Relaxed point defects in In2Si2O7 (C2/m)

Each is one defect in a periodic cell, named by the atoms that it adds and removes. Nearby atoms may have rearranged, and its site needn't be the most stable one. Unless it was free, the lattice is the bulk crystal's, which may come from another functional.

One interstitial C atom (CIn16O56Si16, charge +4), loosely relaxed in r2SCAN:
89
Lattice="4.5471 0 9.1926 6.6506 8.6335 0.0089 -6.6506 8.6335 -0.0089" pbc="T T T"
In -0.003 2.707 0.034
In -0.113 6.031 0.049
In -0.158 11.26 0.126
In 3.407 10.357 0.193
In -3.404 10.197 0.254
O 4.69 5.682 0.933
O 1.362 7.316 0.907
O 1.365 15.836 0.938
O -2.03 5.743 1.028
O 1.346 10.047 1.006
O 4.658 11.739 1.013
O 1.217 1.28 1.105
O -2.084 11.602 1.132
O 0.513 4.395 1.275
O -2.968 8.483 1.33
O 3.735 8.627 1.322
O 0.49 12.922 1.309
Si 1.05 8.646 1.832
Si -2.336 13.036 1.845
Si -2.305 4.417 1.928
Si 1.02 17.127 1.891
O -0.54 8.621 2.158
O 6.114 8.27 2.297
O 2.828 4.594 2.378
O 2.823 12.959 2.478
Si 1.266 4.442 2.724
Si -2.065 8.509 2.66
Si 4.602 8.614 2.675
Si 1.232 12.981 2.75
O -1.434 12.993 3.223
O -1.389 4.414 3.253
O -4.871 8.541 3.327
O 1.783 8.707 3.286
O 4.407 10.053 3.391
O -2.418 9.861 3.52
O 1.07 3.04 3.554
O 0.92 5.758 3.641
O -2.341 7.221 3.602
O 0.905 14.332 3.643
O 4.138 7.403 3.654
O 0.924 11.623 3.671
In 5.5 6.073 4.333
In -1.117 11.22 4.267
In 2.515 10.349 4.41
In 5.74 11.355 4.408
In 2.29 1.626 4.589
In 2.39 15.569 4.586
In -1 6.024 4.652
In 2.232 7.055 4.673
O 3.817 2.961 5.539
O 3.639 5.636 5.542
O 0.219 7.584 5.518
O 6.927 10.013 5.512
O 3.874 11.506 5.509
O 3.581 14.203 5.644
O 6.06 12.983 5.849
O 9.298 8.604 5.908
O 2.682 8.79 5.893
O 0.186 10.411 5.945
O 6.636 6.683 6.051
O 6.258 4.474 6.176
Si 3.383 4.284 6.435
Si 3.458 12.781 6.433
Si -0.088 8.774 6.569
O 1.893 12.392 6.728
O 1.814 4.07 6.777
C 6.574 5.651 6.788
O -1.646 8.812 6.853
Si 0.448 11.792 6.877
Si 6.475 9.666 7.007
O 5.019 9.027 7.07
Si 6.913 12.802 7.194
Si 10.109 8.703 7.325
Si 3.435 8.771 7.347
O 6.527 11.245 7.811
O 4.154 4.377 7.872
O 0.734 8.648 7.931
O 4.148 12.852 7.904
O 6.753 5.641 8.039
O 7.452 8.831 7.959
O 3.204 7.334 8.104
O 3.186 1.408 8.224
O 0.001 5.377 8.23
O 3.23 15.962 8.172
O 3.029 10.026 8.309
O -0.084 11.468 8.321
In 1.188 6.915 9.086
In 4.561 14.568 9.132
In 7.932 7.073 9.156

One interstitial C atom (CIn16O56Si16), loosely relaxed in r2SCAN:
89
Lattice="4.5471 0 9.1926 6.6506 8.6335 0.0089 -6.6506 8.6335 -0.0089" pbc="T T T"
In 0.004 2.666 0.002
In -3.297 10.276 0.037
In -0.189 6.031 0.121
In 3.44 6.988 0.058
O 1.338 1.345 1.01
O -2.097 5.663 1.029
O 1.269 7.263 1.043
O 1.33 9.957 0.999
O -1.984 11.639 0.998
O 4.646 11.615 1.009
O 1.355 15.915 1.013
O 4.821 5.708 1.106
O 0.495 4.353 1.258
O -2.861 8.606 1.289
O 3.777 8.631 1.305
O 0.521 12.93 1.283
Si -2.316 4.298 1.912
Si -5.606 8.627 1.877
Si 1.03 8.626 1.902
Si -2.241 12.984 1.892
O 2.841 4.427 2.266
O 6.143 8.618 2.309
O -0.522 8.653 2.359
O 2.826 12.894 2.453
Si 1.286 4.356 2.686
Si -2.092 8.611 2.714
Si 4.585 8.618 2.716
Si 1.237 12.919 2.737
O -1.407 4.327 3.253
O -4.785 8.625 3.276
O 1.866 8.635 3.295
O -1.455 12.92 3.303
O 1.009 2.988 3.54
O 0.952 5.673 3.592
O -2.383 7.269 3.595
O 4.276 7.287 3.609
O -2.419 9.966 3.563
O 4.301 9.983 3.553
O 0.931 11.548 3.563
O 0.932 14.26 3.621
In -1.054 11.214 4.526
In 5.68 11.275 4.537
In 2.288 1.652 4.607
In -1.033 5.978 4.599
In 5.588 5.958 4.637
In 2.289 6.977 4.603
In 2.328 10.31 4.586
In 2.268 15.594 4.594
O 6.922 7.352 5.546
O 3.619 2.941 5.624
O 3.605 5.631 5.59
O 0.287 7.297 5.602
O 0.33 9.999 5.588
O 6.992 10.024 5.599
O 3.797 11.518 5.564
O 3.6 14.241 5.579
O 6.008 4.192 5.831
O 2.681 8.642 5.906
O 9.359 8.607 5.91
O 6.028 12.954 5.901
Si 3.405 12.851 6.412
Si 3.324 4.296 6.494
Si 0.002 8.66 6.459
Si 6.635 8.681 6.473
O 1.816 12.554 6.592
O -1.572 8.729 6.791
O 5.058 8.779 6.821
O 1.753 4.301 6.877
Si 0.313 12.689 7.102
Si 3.523 8.669 7.295
Si 10.199 8.658 7.301
Si 6.854 12.943 7.298
O 5.781 6.317 7.629
O 4.085 4.322 7.934
C 6.818 5.716 7.941
O 0.745 8.656 7.899
O 7.433 8.67 7.882
O 4.044 12.938 7.898
O 3.226 1.362 8.18
O -0.115 5.661 8.153
O 3.169 7.333 8.178
O 3.206 9.993 8.201
O -0.072 11.555 8.184
O 6.539 11.616 8.194
O 3.328 15.96 8.197
In 1.176 6.996 9.15
In 7.872 10.287 9.184
In 4.562 11.283 9.192
In 4.585 14.594 9.189

One interstitial C atom (CIn16O56Si16, charge -2), loosely relaxed in r2SCAN:
89
Lattice="4.5471 0 9.1926 6.6506 8.6335 0.0089 -6.6506 8.6335 -0.0089" pbc="T T T"
In -0.008 5.938 0.035
In 3.357 6.944 0.029
In -0.006 11.226 0.004
In 0.066 2.574 0.081
In -3.391 10.244 0.108
In 3.367 10.284 0.079
In 0.058 14.64 0.186
O -5.438 7.831 0.326
O -2.047 5.625 1.023
O 1.34 7.26 1.033
O 1.36 9.952 1.048
O -2.04 11.572 1.015
O 4.751 11.554 1.033
O 4.67 5.637 1.085
O 1.417 1.453 1.243
O -2.885 8.534 1.339
O 0.399 12.777 1.328
O 0.357 4.313 1.375
O 3.759 8.607 1.36
Si -2.279 4.259 1.892
Si 1.048 8.607 1.914
Si -2.322 12.9 1.905
Si 1.035 17.11 1.882
O 2.742 4.335 2.224
O 2.8 12.669 2.187
O 0.899 15.277 2.203
O -0.523 8.632 2.266
O 6.13 8.807 2.33
Si 1.227 4.318 2.746
Si -2.066 8.587 2.744
Si 1.268 12.851 2.704
Si 4.594 8.655 2.754
O -1.545 4.303 3.346
O -4.758 8.644 3.291
O 1.816 8.609 3.343
O -1.622 12.828 3.35
C 0.913 14.485 3.406
O 0.95 5.675 3.615
O 4.278 7.32 3.634
O -2.358 9.945 3.601
O 4.24 9.999 3.631
O 0.95 3.022 3.694
O -2.294 7.271 3.658
O 0.957 11.594 3.7
In 2.271 1.605 4.592
In 5.689 5.968 4.553
In 2.33 6.951 4.628
In 2.296 10.281 4.647
In -1.062 11.261 4.641
In -1.024 5.953 4.662
In 5.603 11.275 4.651
In 2.265 15.553 4.687
O 3.638 5.619 5.624
O 0.292 9.929 5.584
O 6.922 9.953 5.649
O 3.591 2.916 5.654
O 0.353 7.236 5.662
O 3.623 11.604 5.686
O 3.72 14.302 5.732
O 6.835 7.268 5.856
O 2.818 8.622 5.905
O 6.033 4.273 5.952
O 9.367 8.6 5.952
O 6.076 12.919 5.957
Si 3.341 4.282 6.517
Si 0.008 8.603 6.489
Si 6.611 8.659 6.611
Si 3.348 12.961 6.571
O -1.556 8.577 6.845
O 1.782 4.322 6.948
O 1.766 12.981 6.917
O 5.085 8.801 7.124
Si 6.855 4.287 7.346
Si 3.5 8.646 7.378
Si 10.2 8.569 7.354
Si 6.877 12.904 7.368
O 0.917 8.662 7.824
O 4.135 4.266 7.938
O 7.477 8.663 7.987
O 4.129 12.941 7.987
O 3.287 1.28 8.237
O 3.226 7.262 8.209
O 6.578 11.541 8.207
O -0.092 11.554 8.186
O 3.204 15.853 8.199
O -0.083 5.574 8.287
O 6.557 5.593 8.285
O 3.146 9.968 8.264
In 1.178 6.985 9.168

One interstitial C atom (CIn16O56Si16, charge -1, atomic moments summing to 0.6 μB), loosely relaxed in r2SCAN:
89
Lattice="4.5471 0 9.1926 6.6506 8.6335 0.0089 -6.6506 8.6335 -0.0089" pbc="T T T"
In 3.327 6.964 0.041
In -3.325 10.276 0.038
In 3.385 10.294 0.027
In -0.003 5.961 0.052
In -3.349 6.962 0.052
In -0.02 14.585 0.201
O 1.302 16.085 0.889
O -2.06 5.572 1.032
O 4.603 5.595 1.04
O 1.372 9.942 0.976
O 4.849 11.524 0.983
O -1.991 11.554 1.045
O 1.405 1.424 1.063
O 1.339 7.261 1.065
O 0.438 4.314 1.334
O -2.867 8.602 1.337
O 3.737 8.641 1.342
O 0.463 12.786 1.272
Si -2.237 4.181 1.876
Si 1.056 8.641 1.901
Si -5.636 8.692 1.914
Si -2.298 12.886 1.928
O 2.876 12.381 2.154
O -0.509 8.711 2.26
O 6.096 8.898 2.268
O 2.795 4.244 2.354
Si 1.359 12.708 2.619
Si 1.24 4.293 2.746
Si -2.046 8.645 2.738
Si 4.569 8.695 2.739
O 0.136 15.054 2.925
O -1.526 4.296 3.33
O 1.813 8.647 3.335
O -4.804 8.685 3.302
O -1.497 12.902 3.335
C 1.243 14.345 3.344
O 0.951 5.654 3.605
O -2.261 7.314 3.636
O 4.224 7.358 3.605
O -2.371 9.979 3.626
O 0.928 11.477 3.606
O 0.924 2.98 3.659
O 4.237 10.009 3.654
In 2.271 1.634 4.636
In -1.012 5.958 4.635
In 5.539 6.017 4.601
In 2.274 6.984 4.598
In -1.036 11.279 4.634
In 2.355 15.573 4.643
In 2.289 10.283 4.676
In 5.602 11.28 4.663
O 3.593 2.968 5.642
O 3.595 5.658 5.608
O 0.332 7.266 5.641
O 6.849 7.266 5.695
O 0.284 9.959 5.661
O 6.933 9.954 5.651
O 3.609 11.637 5.665
O 3.769 14.34 5.742
O 6.069 4.341 5.892
O 2.757 8.605 5.928
O 9.378 8.583 5.939
O 6.088 12.93 5.944
Si 3.316 4.323 6.51
Si -0.003 8.599 6.521
Si 6.623 8.618 6.548
Si 3.359 12.995 6.552
O -1.559 8.553 6.914
O 1.782 13.064 6.902
O 1.776 4.371 6.972
O 5.085 8.713 7.044
Si 6.871 4.356 7.307
Si 3.51 8.614 7.362
Si 10.184 8.567 7.354
Si 6.862 12.947 7.37
O 4.159 4.322 7.897
O 0.821 8.613 7.916
O 7.48 8.623 7.93
O 4.125 12.935 7.975
O 3.266 1.314 8.172
O 6.533 5.659 8.232
O 3.221 7.271 8.246
O 3.167 9.97 8.204
O -0.053 11.618 8.153
O 6.591 11.562 8.187
O -0.116 5.62 8.279
O 3.225 15.889 8.267
In 4.627 2.628 9.155
In 4.564 11.214 9.151

One interstitial C atom (CIn16O56Si16, charge +1, atomic moments summing to 0.7 μB), loosely relaxed in r2SCAN:
89
Lattice="4.5471 0 9.1926 6.6506 8.6335 0.0089 -6.6506 8.6335 -0.0089" pbc="T T T"
In -0.015 2.671 0.015
In 3.471 7.073 0.097
In -3.294 10.26 0.052
In -0.254 6.033 0.215
O 1.333 1.355 1.007
O 4.736 5.682 1.025
O 1.356 7.239 0.996
O 1.324 9.942 0.979
O -1.987 11.619 1.002
O 4.65 11.623 1.013
O 1.334 15.921 1.005
O -2.144 5.661 1.058
O 0.49 4.359 1.268
O -2.882 8.595 1.293
O 3.772 8.695 1.323
O 0.501 12.939 1.283
Si -2.335 4.286 1.934
Si -5.608 8.634 1.875
Si 1.053 8.606 1.877
Si -2.267 12.968 1.872
O 2.828 4.399 2.274
O -0.516 8.533 2.273
O 6.139 8.622 2.308
O 2.81 12.839 2.469
Si 1.276 4.35 2.702
Si -2.076 8.582 2.696
Si 4.589 8.647 2.727
Si 1.222 12.91 2.735
O -1.409 4.329 3.262
O -4.795 8.629 3.279
O 1.85 8.636 3.29
O -1.456 12.942 3.271
O -2.378 9.942 3.549
O 1.004 2.986 3.558
O 0.956 5.68 3.592
O -2.383 7.259 3.593
O 4.265 7.291 3.576
O 4.305 9.992 3.58
O 0.905 11.54 3.564
O 0.936 14.261 3.614
In -1.063 11.225 4.505
In 2.302 1.65 4.599
In -1.025 5.991 4.599
In 5.597 5.978 4.572
In 2.291 6.983 4.609
In 2.326 10.311 4.583
In 5.686 11.28 4.551
In 2.282 15.594 4.583
O 3.634 2.959 5.615
O 3.642 5.654 5.597
O 0.288 7.334 5.584
O 6.924 7.321 5.575
O 6.993 10.012 5.611
O 0.323 10.052 5.642
O 3.795 11.517 5.572
O 3.618 14.255 5.586
O 6.022 4.216 5.824
O 2.701 8.643 5.905
O 9.357 8.611 5.906
O 6.023 12.961 5.903
Si 3.443 12.863 6.41
Si 3.337 4.315 6.493
Si -0.003 8.676 6.469
Si 6.644 8.671 6.475
O 1.842 12.601 6.606
O -1.574 8.715 6.82
O 1.762 4.324 6.864
O 5.076 8.73 6.865
Si 0.339 12.598 7.048
Si 3.525 8.66 7.306
Si 10.188 8.662 7.3
Si 6.862 12.953 7.293
O 5.799 6.29 7.674
O 4.1 4.35 7.939
C 6.791 5.691 7.895
O 7.443 8.634 7.895
O 0.756 8.662 7.899
O 4.061 12.942 7.902
O -0.118 5.669 8.145
O 3.213 1.369 8.175
O 3.177 7.322 8.197
O 3.208 9.99 8.2
O -0.064 11.586 8.211
O 6.546 11.623 8.185
O 3.288 15.959 8.198
In 1.157 6.998 9.15
In 7.87 10.318 9.174
In 4.56 11.281 9.187
In 4.583 14.596 9.177

One interstitial C atom (CIn16O56Si16, charge +3, atomic moments summing to 0.7 μB), loosely relaxed in r2SCAN:
89
Lattice="4.5471 0 9.1926 6.6506 8.6335 0.0089 -6.6506 8.6335 -0.0089" pbc="T T T"
In -0.003 2.705 0.032
In -0.092 6.032 0.036
In -0.171 11.26 0.144
In 3.4 10.367 0.207
In -3.41 10.185 0.26
O 4.679 5.688 0.925
O 1.365 7.318 0.91
O 1.36 15.831 0.939
O -2.002 5.751 1.016
O 1.334 10.038 1.007
O 4.666 11.746 1.019
O 1.209 1.272 1.105
O -2.104 11.618 1.107
O 0.501 4.392 1.272
O -2.966 8.454 1.311
O 3.746 8.636 1.32
O 0.488 12.929 1.31
Si 4.303 4.41 1.848
Si 1.042 8.64 1.841
Si -2.288 4.434 1.921
Si 1.015 17.12 1.894
O -0.547 8.608 2.168
O 6.111 8.269 2.298
O 2.811 4.597 2.361
O 2.831 13.021 2.431
Si 1.254 4.444 2.719
Si -2.083 8.504 2.651
Si 4.599 8.612 2.68
Si 1.25 12.995 2.743
O -1.447 12.992 3.207
O -1.396 4.425 3.26
O -4.886 8.534 3.331
O 1.785 8.691 3.287
O 4.41 10.047 3.403
O 1.062 3.043 3.546
O -2.487 9.861 3.466
O 0.914 5.76 3.636
O -2.347 7.218 3.602
O 4.134 7.395 3.647
O 0.91 14.339 3.642
O 0.986 11.646 3.667
In -1.118 11.181 4.236
In 5.5 6.057 4.331
In 2.506 10.346 4.422
In 5.734 11.358 4.405
In 2.293 1.627 4.577
In 2.386 15.568 4.591
In -1.005 6.035 4.654
In 2.238 7.047 4.67
O 3.785 2.948 5.545
O 3.631 5.625 5.546
O 0.228 7.58 5.522
O 6.931 10.012 5.513
O 3.884 11.506 5.53
O 3.587 14.206 5.659
O 6.078 12.985 5.848
O 9.3 8.606 5.911
O 2.7 8.775 5.89
O 0.265 10.386 5.967
O 6.615 6.681 6.059
O 6.262 4.474 6.194
Si 3.378 4.273 6.437
Si 3.459 12.783 6.443
Si -0.072 8.776 6.57
O 1.897 12.408 6.749
O 1.812 4.081 6.806
C 6.569 5.655 6.799
O -1.634 8.819 6.855
Si 0.456 11.783 6.871
Si 6.472 9.682 7.012
O 5.023 9.032 7.075
Si 6.91 12.802 7.203
Si 10.119 8.712 7.321
Si 3.442 8.768 7.346
O 6.523 11.25 7.817
O 4.159 4.371 7.869
O 0.733 8.627 7.941
O 4.155 12.852 7.911
O 6.75 5.652 8.048
O 7.451 8.843 7.957
O 3.219 7.329 8.094
O 3.188 1.412 8.222
O -0.01 5.368 8.244
O 3.237 15.97 8.166
O 3.023 10.019 8.305
O -0.088 11.475 8.323
In 1.195 6.896 9.085
In 4.551 14.569 9.14
In 7.933 7.084 9.155

One interstitial Zn atom (In16O56Si16Zn, charge +2), loosely relaxed in r2SCAN:
89
Lattice="4.5471 0 9.1926 6.6506 8.6335 0.0089 -6.6506 8.6335 -0.0089" pbc="T T T"
In -0.025 2.679 0.003
In -0.076 5.99 0.013
In 0.009 14.603 0.012
In 3.178 6.964 0.375
O 1.32 1.374 0.957
O -2.022 5.672 0.998
O 4.679 5.674 1.019
O 1.376 9.996 0.976
O -1.994 11.605 0.996
O 4.64 11.617 1.008
O 1.304 15.945 1.003
O 1.219 7.31 1.073
O 0.426 4.338 1.292
O -2.894 8.643 1.289
O 3.765 8.687 1.341
O 0.428 12.939 1.29
Si -5.641 8.683 1.834
Si -2.306 4.328 1.885
Si 1.01 8.712 1.908
Si -2.284 12.94 1.879
O 2.795 4.391 2.245
O 6.121 8.697 2.305
O -0.529 8.87 2.306
O 2.792 13.011 2.336
Si 1.245 4.332 2.699
Si -2.074 8.711 2.681
Si 1.223 12.937 2.701
Si 4.579 8.682 2.752
O -4.821 8.688 3.241
O -1.494 4.338 3.295
O 1.846 8.643 3.292
O -1.496 12.938 3.294
O -2.289 7.309 3.514
O 0.955 2.987 3.585
O 0.96 5.673 3.587
O 4.285 7.31 3.591
O -2.442 9.998 3.609
O 4.27 10.008 3.637
O 0.93 11.603 3.585
O 0.912 14.303 3.571
In 2.403 15.597 4.224
In 2.261 1.672 4.614
In -0.988 5.992 4.571
In 5.581 5.969 4.581
In 2.28 6.983 4.605
In 2.256 10.297 4.592
In -1.064 11.283 4.59
In 5.616 11.312 4.59
O 3.602 2.96 5.634
O 3.615 5.661 5.589
O 0.297 7.298 5.596
O 0.274 10.001 5.609
O 6.939 9.973 5.627
O 3.568 11.624 5.592
O 3.543 14.359 5.607
O 6.986 7.256 5.669
O 6.053 4.332 5.895
O 9.348 8.532 5.877
O 2.685 8.648 5.892
O 5.986 12.972 5.912
Si 3.303 4.327 6.478
Si -0.001 8.643 6.473
Si 6.603 8.651 6.511
Si 3.341 12.954 6.459
O 1.743 4.337 6.888
Zn 8.401 6.562 6.901
O -1.57 8.616 6.872
O 5.051 8.603 6.87
O 1.742 13.154 6.887
Si 6.796 4.321 7.326
Si 3.491 8.641 7.298
Si 10.188 8.657 7.278
Si 6.834 12.961 7.308
O 4.15 4.338 7.875
O 7.428 8.531 7.921
O 0.781 8.648 7.891
O 4.082 12.967 7.891
O 3.159 15.896 8.116
O 3.2 1.343 8.155
O -0.129 5.662 8.189
O 6.593 5.725 8.181
O 3.19 7.299 8.178
O 3.221 9.996 8.168
O -0.082 11.624 8.186
O 6.535 11.594 8.153
In 1.206 6.984 9.172
In 1.231 10.295 9.183
In 7.875 10.304 9.172
In 4.55 11.286 9.186

One interstitial Zn atom (In16O56Si16Zn), relaxed in r2SCAN:
89
Lattice="4.5471 0 9.1926 6.6506 8.6335 0.0089 -6.6506 8.6335 -0.0089" pbc="T T T"
In -0.044 2.671 0.019
In -3.427 10.275 0.096
In 3.387 6.948 0.164
O 1.262 1.316 1.029
O 4.734 5.603 1.015
O -1.979 5.66 0.962
O 1.388 7.244 1.004
O 1.334 9.941 0.994
O 4.613 11.623 1.013
O 1.338 15.903 0.97
O -2.01 11.539 1.059
O 0.451 12.84 1.236
O 0.445 4.332 1.277
O -2.924 8.588 1.318
O 3.77 8.672 1.288
Si -2.316 4.342 1.875
Si -5.626 8.577 1.89
Si 1.041 8.604 1.874
Si -2.281 12.9 1.881
O 2.797 4.374 2.225
O -0.53 8.551 2.207
O 6.12 8.52 2.328
O 2.788 13.064 2.342
Si 1.258 4.325 2.69
Si -2.068 8.588 2.695
Si 4.563 8.604 2.707
Si 1.197 12.953 2.668
O -1.458 4.31 3.252
O -4.801 8.615 3.285
O 1.81 8.633 3.3
O -1.528 12.878 3.308
O 0.774 14.338 3.418
O 4.161 7.22 3.467
O 0.992 2.962 3.556
O 0.956 5.663 3.573
O -2.334 7.231 3.569
O -2.335 9.924 3.587
O 4.289 9.946 3.573
O 0.969 11.62 3.596
In 5.539 5.958 4.5
In 5.631 11.287 4.536
In 2.395 15.512 4.54
In 2.289 1.628 4.604
In -0.985 5.93 4.61
In 2.28 6.978 4.61
In 2.292 10.29 4.584
In -1.032 11.251 4.593
O 3.64 2.943 5.622
O 3.568 5.609 5.551
O 0.305 7.289 5.597
O 0.305 9.954 5.617
O 6.894 9.98 5.603
O 3.696 11.527 5.563
O 3.798 14.171 5.614
O 6.085 4.296 5.881
O 5.872 7.487 5.903
O 2.857 8.642 5.874
O 9.481 8.719 5.904
O 6.176 12.888 5.867
Si 3.341 4.298 6.48
Zn 7.633 6.625 6.523
Si -0.001 8.613 6.504
Si 3.385 12.851 6.457
Si 6.307 8.865 6.622
O 1.811 12.699 6.852
O 1.826 4.271 7.013
O -1.522 8.622 7.019
Si 10.195 8.647 7.339
Si 0.25 12.805 7.268
Si 6.893 12.909 7.315
Si 3.418 8.801 7.385
O 4.968 9.381 7.361
O 7.372 8.533 7.832
O 4.204 4.358 7.867
O 0.862 8.576 7.872
O 4.153 12.88 7.883
O 6.743 5.616 8.102
O 3.198 1.341 8.227
O -0.092 5.634 8.154
O 3.312 7.403 8.222
O 2.9 10.12 8.186
O -0.161 11.551 8.197
O 6.568 11.581 8.197
O 3.208 15.926 8.208
In 4.519 11.186 9.124
In 4.554 5.993 9.173
In 1.222 6.952 9.177
In 7.865 10.282 9.169
In 4.584 14.55 9.165

One interstitial Zn atom (In16O56Si16Zn, charge +1, atomic moments summing to 0.7 μB), loosely relaxed in r2SCAN:
89
Lattice="4.5471 0 9.1926 6.6506 8.6335 0.0089 -6.6506 8.6335 -0.0089" pbc="T T T"
In -0.024 2.676 0.005
In -0.069 5.991 0.004
In 0.008 14.609 0.014
In 3.181 6.959 0.355
O 1.322 1.372 0.964
O -2.021 5.669 0.996
O 4.693 5.668 1.031
O 1.377 10 0.98
O -1.992 11.601 1.001
O 4.641 11.617 1.014
O 1.317 15.944 1.012
O 1.211 7.313 1.074
O 0.426 4.339 1.291
O -2.888 8.645 1.286
O 3.762 8.693 1.338
O 0.437 12.932 1.284
Si -5.638 8.68 1.841
Si -2.305 4.329 1.886
Si 1.01 8.714 1.907
Si -2.283 12.938 1.883
O 2.795 4.382 2.244
O 6.121 8.693 2.305
O -0.529 8.884 2.304
O 2.793 13.007 2.338
Si 1.245 4.331 2.696
Si -2.073 8.713 2.681
Si 4.577 8.68 2.745
Si 1.223 12.937 2.698
O -4.819 8.693 3.244
O -1.493 4.339 3.295
O 1.837 8.646 3.295
O -1.502 12.932 3.3
O -2.279 7.312 3.513
O 0.952 2.987 3.578
O 0.958 5.67 3.586
O 4.273 7.31 3.583
O -2.443 10.001 3.605
O 4.269 10.006 3.631
O 0.931 11.601 3.581
O 0.899 14.3 3.56
In 2.402 15.594 4.243
In 2.257 1.674 4.618
In -0.993 5.991 4.58
In 5.582 5.973 4.579
In 2.28 6.983 4.596
In 2.26 10.3 4.59
In -1.064 11.279 4.588
In 5.616 11.312 4.588
O 3.602 2.966 5.629
O 3.611 5.665 5.591
O 0.304 7.299 5.6
O 0.283 10 5.606
O 6.932 9.984 5.631
O 3.579 11.613 5.598
O 3.57 14.342 5.619
O 6.964 7.27 5.668
O 6.05 4.321 5.887
O 2.688 8.646 5.89
O 9.356 8.553 5.876
O 5.998 12.969 5.91
Si 3.302 4.328 6.477
Si 0.005 8.645 6.472
Si 6.595 8.661 6.515
Si 3.343 12.943 6.467
O 1.743 4.34 6.887
Zn 8.397 6.555 6.903
O -1.562 8.631 6.868
O 5.044 8.62 6.882
O 1.742 13.119 6.888
Si 6.792 4.308 7.318
Si 3.483 8.642 7.3
Si 10.194 8.665 7.276
Si 6.835 12.962 7.309
O 4.137 4.333 7.876
O 0.786 8.646 7.89
O 7.421 8.552 7.921
O 4.085 12.956 7.898
O 3.182 15.908 8.116
O 3.205 1.352 8.152
O -0.124 5.665 8.186
O 6.561 5.707 8.167
O 3.182 7.298 8.174
O 3.21 9.995 8.17
O -0.093 11.612 8.179
O 6.534 11.6 8.156
In 1.205 6.985 9.179
In 1.226 10.298 9.186
In 7.878 10.305 9.167
In 4.551 11.28 9.187

One interstitial Na atom (In16NaO56Si16, charge +1), loosely relaxed in r2SCAN:
89
Lattice="4.5471 0 9.1926 6.6506 8.6335 0.0089 -6.6506 8.6335 -0.0089" pbc="T T T"
In -0.02 5.958 0.005
In 0.02 14.593 0.016
In 3.251 6.964 0.285
O 1.275 1.321 0.959
O -1.995 5.646 0.994
O 4.68 5.637 1.023
O 1.331 9.958 0.966
O -2.022 11.578 1.008
O 4.615 11.589 1.01
O 1.351 15.892 1.04
O 1.28 7.269 1.065
O 0.42 4.295 1.3
O -2.908 8.637 1.295
O 3.744 8.688 1.336
O 0.424 12.911 1.291
Si -5.642 8.631 1.849
Si -2.307 4.307 1.879
Si 1.011 8.66 1.897
Si -2.3 12.921 1.889
O 2.786 4.373 2.273
O 6.111 8.577 2.3
O -0.539 8.723 2.289
O 2.789 13.012 2.32
Si 1.232 4.306 2.709
Si 4.566 8.632 2.739
Si -2.087 8.66 2.691
Si 1.225 12.923 2.7
O -1.498 4.297 3.29
O 1.826 8.639 3.296
O -4.825 8.685 3.255
O -1.502 12.913 3.3
O -2.354 7.269 3.524
O 0.961 2.956 3.59
O 0.922 5.646 3.592
O 4.223 7.258 3.555
O -2.406 9.958 3.623
O 4.3 9.954 3.642
O 0.95 11.582 3.585
O 0.896 14.275 3.573
In 2.329 15.597 4.313
In 2.277 1.643 4.644
In -1.056 5.958 4.584
In 5.554 5.961 4.583
In 2.243 6.962 4.594
In 2.277 10.272 4.604
In -1.049 11.274 4.604
In 5.63 11.283 4.602
O 6.869 7.331 5.536
O 3.612 2.956 5.619
O 3.583 5.651 5.596
O 0.244 7.29 5.585
O 0.293 9.984 5.612
O 3.626 11.562 5.595
O 3.504 14.273 5.589
O 6.971 10.006 5.668
O 6.04 4.323 5.907
O 9.352 8.503 5.902
O 2.693 8.603 5.895
O 6.006 12.959 5.904
Si 3.295 4.308 6.48
Si -0.021 8.633 6.476
Si 6.596 8.643 6.486
Si 3.309 12.886 6.465
O 1.737 4.288 6.892
Na 8.376 6.489 6.896
O -1.579 8.678 6.89
O 5.051 8.699 6.902
O 1.738 12.865 6.906
Si 6.811 4.253 7.331
Si 3.49 8.637 7.308
Si 10.173 8.637 7.315
Si 6.828 12.941 7.31
O 4.122 4.324 7.882
O 7.422 8.504 7.897
O 0.784 8.603 7.884
O 4.098 12.954 7.88
O 3.152 1.371 8.121
O -0.112 5.649 8.186
O 6.613 5.64 8.205
O 3.229 7.293 8.199
O 3.17 9.989 8.17
O -0.161 11.559 8.186
O 6.512 11.588 8.169
O 3.242 15.958 8.256
In 7.846 10.277 9.146
In 4.49 2.647 9.19
In 1.228 6.96 9.187
In 1.192 10.273 9.179
In 4.521 11.271 9.178
